Relaxed structures from a DFT study of SiH4 adsorbed on a free monolayer of MoS2

They can include metastable forms and reference structures, such as a clean host or a free molecule. Learned potentials proposed many of the starting structures, and made any amorphous part.

A slab (H4Mo16S32Si), relaxed in r2SCAN+rVV10 with the first atom held:
53
Lattice="12.6927 0 0 -6.3464 10.9922 0 0 0 20" pbc="T T F"
S 1.587 0.916 5
S 4.762 0.916 5.002
S 7.934 0.916 5.004
S 11.105 0.916 5.003
S 0 3.666 5.003
S 3.174 3.665 5.003
S 6.347 3.664 5.004
S 9.52 3.664 5.004
S -1.586 6.413 5.004
S 1.587 6.412 5.005
S 4.76 6.412 5.005
S 7.934 6.412 5.004
S -3.172 9.159 5.003
S 0.001 9.16 5.005
S 3.174 9.16 5.005
S 6.346 9.159 5.002
Mo -0.001 1.833 6.556
Mo 3.175 1.833 6.556
Mo 6.347 1.832 6.559
Mo 9.52 1.832 6.559
Mo -1.586 4.58 6.559
Mo 1.587 4.58 6.559
Mo 4.76 4.58 6.559
Mo 7.934 4.58 6.56
Mo -3.173 7.329 6.559
Mo 0.001 7.328 6.56
Mo 3.174 7.328 6.56
Mo 6.347 7.328 6.559
Mo -4.759 10.075 6.556
Mo -1.586 10.076 6.559
Mo 1.587 10.076 6.56
Mo 4.761 10.076 6.559
S 1.587 0.916 8.103
S 4.76 0.917 8.114
S 7.934 0.916 8.115
S 11.108 0.917 8.115
S 0 3.663 8.114
S 3.174 3.663 8.115
S 6.347 3.664 8.115
S 9.52 3.664 8.115
S -1.586 6.412 8.115
S 1.587 6.411 8.115
S 4.761 6.412 8.115
S 7.933 6.412 8.115
S -3.174 9.161 8.114
S 0 9.161 8.115
S 3.174 9.161 8.115
S 6.348 9.161 8.114
H 0.618 0.025 11.132
H 2.974 0.585 11.071
H 1.31 2.344 11.052
Si 1.643 0.999 11.579
H 1.672 1.042 13.062

A slab (H4Mo16S32Si), relaxed in r2SCAN+rVV10 with the first atom held:
53
Lattice="12.6927 0 0 -6.3464 10.9922 0 0 0 20" pbc="T T F"
S 1.587 0.916 5
S 4.761 0.917 4.999
S 7.934 0.917 4.999
S 11.107 0.916 4.999
S 0.002 3.664 4.998
S 3.175 3.664 4.998
S 6.348 3.664 4.999
S 9.521 3.664 4.997
S -1.585 6.413 4.997
S 1.588 6.412 4.998
S 4.761 6.412 4.998
S 7.934 6.412 4.999
S -3.173 9.161 4.999
S 0.001 9.16 4.997
S 3.175 9.16 4.998
S 6.347 9.161 4.999
Mo 0.001 1.833 6.555
Mo 3.174 1.832 6.553
Mo 6.347 1.833 6.556
Mo 9.521 1.833 6.554
Mo -1.584 4.581 6.551
Mo 1.588 4.58 6.553
Mo 4.761 4.58 6.553
Mo 7.935 4.58 6.554
Mo -3.172 7.328 6.554
Mo 0.001 7.329 6.553
Mo 3.175 7.328 6.553
Mo 6.348 7.328 6.554
Mo -4.759 10.076 6.555
Mo -1.585 10.076 6.553
Mo 1.588 10.075 6.552
Mo 4.761 10.077 6.554
S 1.588 0.917 8.11
S 4.759 0.915 8.109
S 7.935 0.914 8.106
S 11.107 0.917 8.111
S 0.001 3.665 8.109
S 3.175 3.664 8.109
S 6.347 3.666 8.11
S 9.523 3.666 8.107
S -1.585 6.412 8.108
S 1.588 6.412 8.108
S 4.761 6.412 8.109
S 7.935 6.412 8.11
S -3.172 9.16 8.109
S 0.001 9.161 8.109
S 3.174 9.16 8.109
S 6.347 9.16 8.11
H 6.21 1.628 10.844
H 8.38 2.696 10.914
H 8.15 0.38 11.581
Si 7.495 1.709 11.579
H 7.239 2.139 12.976
